Relaxed point defects in Y2Ge5 (Pmmn)

Each is one defect in a periodic cell, named by the atoms that it adds and removes. Nearby atoms may have rearranged, and its site needn't be the most stable one. Unless it was free, the lattice is the bulk crystal's, which may come from another functional.

Tl in place of one Y atom (Ge60TlY23), relaxed in r2SCAN:
84
Lattice="3.8967 -8.0215 0 7.7935 8.0215 0 15.5869 20.0538 18.8324" pbc="T T T"
Ge 4.889 -0.992 0.128
Ge 8.817 -1.026 0.14
Ge 4.827 3.042 0.138
Ge 8.781 3.02 0.121
Tl 8.777 9.033 1.58
Y 4.868 -2.982 2.397
Y 4.87 1.012 2.415
Y 8.773 1.001 2.41
Y 4.874 5.017 2.406
Y 8.773 4.998 2.4
Ge 6.824 -1.006 3.361
Ge 6.819 3.018 3.362
Ge 10.768 2.97 3.393
Ge 6.865 7.064 3.403
Ge 10.669 7.062 3.392
Ge 10.672 10.993 3.401
Ge 8.777 -1.007 4.949
Ge 8.78 3.003 4.934
Ge 12.656 7.024 4.932
Ge 12.657 11.037 4.948
Ge 12.665 3.02 5.007
Ge 8.77 7.007 5.009
Y 10.717 1 5.937
Y 6.828 5.009 5.945
Y 10.719 5.014 5.95
Y 14.605 5.019 5.947
Y 10.719 9.027 5.937
Y 14.615 9.024 5.92
Ge 10.734 3.007 8.187
Ge 8.773 5.024 8.232
Ge 12.663 5.007 8.233
Ge 10.706 7.021 8.188
Ge 14.623 7.028 8.184
Ge 8.768 9.026 8.23
Ge 12.675 9.035 8.222
Ge 16.556 9.026 8.224
Ge 10.714 11.032 8.187
Ge 14.616 11.023 8.184
Ge 12.666 13.038 8.219
Ge 14.623 15.039 8.186
Ge 14.613 7.015 10.643
Ge 10.716 11.03 10.647
Ge 14.623 11.038 10.643
Ge 18.511 11.026 10.646
Ge 14.615 15.036 10.646
Ge 18.522 15.044 10.647
Ge 12.671 5.018 10.691
Ge 12.662 9.02 10.683
Ge 16.566 9.028 10.684
Ge 12.668 13.037 10.679
Ge 16.553 13.035 10.688
Ge 16.557 17.051 10.688
Y 12.668 11.035 12.927
Y 16.568 11.033 12.935
Y 12.666 15.045 12.933
Y 16.565 15.04 12.929
Y 20.465 15.044 12.938
Y 16.562 19.053 12.938
Ge 14.621 9.034 13.912
Ge 14.615 13.037 13.884
Ge 18.516 13.038 13.913
Ge 14.612 17.04 13.911
Ge 18.514 17.048 13.899
Ge 18.513 21.057 13.909
Ge 16.565 9.024 15.508
Ge 16.551 13.035 15.483
Ge 20.464 13.035 15.496
Ge 16.559 17.037 15.485
Ge 20.467 17.058 15.486
Ge 20.474 21.056 15.482
Y 18.51 11.015 16.426
Y 18.507 15.047 16.43
Y 22.418 15.055 16.422
Y 18.518 19.042 16.437
Y 22.409 19.054 16.505
Y 22.41 23.058 16.509
Ge 18.952 21.055 18.537
Ge 25.874 21.057 18.535
Ge 20.473 15.371 18.671
Ge 16.546 18.736 18.687
Ge 18.499 17.031 18.816
Ge 22.452 16.987 18.819
Ge 22.394 21.046 18.815
Ge 22.367 25.121 18.815

Tl in place of one Ge atom (Ge59TlY24), relaxed in r2SCAN:
84
Lattice="3.8967 -8.0215 0 7.7935 8.0215 0 15.5869 20.0538 18.8324" pbc="T T T"
Tl 4.876 -5.014 0.132
Ge 0.984 -1.003 0.072
Ge 4.865 -0.998 0.079
Ge 8.768 -1.003 0.087
Ge 4.879 3.031 0.074
Ge 8.769 2.99 0.075
Y 4.881 -2.91 2.436
Y 4.876 1.008 2.37
Y 8.767 1.004 2.378
Y 4.869 5.013 2.378
Y 8.762 5.011 2.37
Y 8.755 8.927 2.439
Ge 6.818 3.008 3.343
Ge 10.754 3.012 3.279
Ge 10.676 11.026 3.279
Ge 6.832 -0.982 3.364
Ge 6.805 6.997 3.366
Ge 10.714 7.018 3.378
Ge 8.783 3.01 4.898
Ge 12.663 3.008 4.907
Ge 12.646 11.026 4.899
Ge 8.766 -1.003 4.959
Ge 8.759 7.009 4.957
Ge 12.669 7.028 4.954
Y 10.714 1.006 5.909
Y 6.815 4.999 5.91
Y 10.717 5.006 5.91
Y 14.612 5.007 5.908
Y 10.713 9.028 5.912
Y 14.613 9.035 5.909
Ge 10.726 3.009 8.169
Ge 8.767 5.021 8.203
Ge 12.662 5.013 8.202
Ge 10.717 7.019 8.169
Ge 14.615 7.024 8.168
Ge 8.767 9.031 8.203
Ge 12.665 9.026 8.202
Ge 16.557 9.026 8.201
Ge 10.713 11.031 8.171
Ge 14.616 11.026 8.169
Ge 12.663 13.043 8.202
Ge 14.618 15.034 8.167
Ge 14.614 7.012 10.629
Ge 10.72 11.026 10.631
Ge 14.613 11.032 10.631
Ge 18.511 11.021 10.629
Ge 14.613 15.04 10.628
Ge 18.514 15.035 10.629
Ge 12.663 5.019 10.662
Ge 12.656 9.024 10.663
Ge 16.569 9.024 10.662
Ge 12.66 13.034 10.663
Ge 16.555 13.034 10.664
Ge 16.549 17.048 10.664
Y 12.664 11.027 12.922
Y 16.562 11.032 12.918
Y 12.665 15.043 12.918
Y 16.564 15.043 12.917
Y 20.46 15.043 12.923
Y 16.565 19.057 12.921
Ge 14.605 9.022 13.923
Ge 14.615 13.035 13.879
Ge 18.521 13.039 13.92
Ge 14.614 17.048 13.879
Ge 18.523 17.038 13.923
Ge 18.499 21.064 13.922
Ge 16.579 9.037 15.48
Ge 16.546 13.024 15.477
Ge 20.456 13.069 15.54
Ge 20.463 17.012 15.543
Ge 16.544 17.059 15.475
Ge 20.478 21.044 15.476
Y 18.421 15.041 16.42
Y 22.495 15.037 16.418
Y 18.51 19.05 16.424
Y 18.514 11.034 16.457
Y 22.403 19.046 16.457
Y 22.408 23.062 16.462
Ge 22.548 17.09 18.738
Ge 18.405 17.153 18.736
Ge 18.607 20.943 18.737
Ge 26.16 21.005 18.743
Ge 22.369 25.096 18.749
Ge 22.432 21.025 18.751
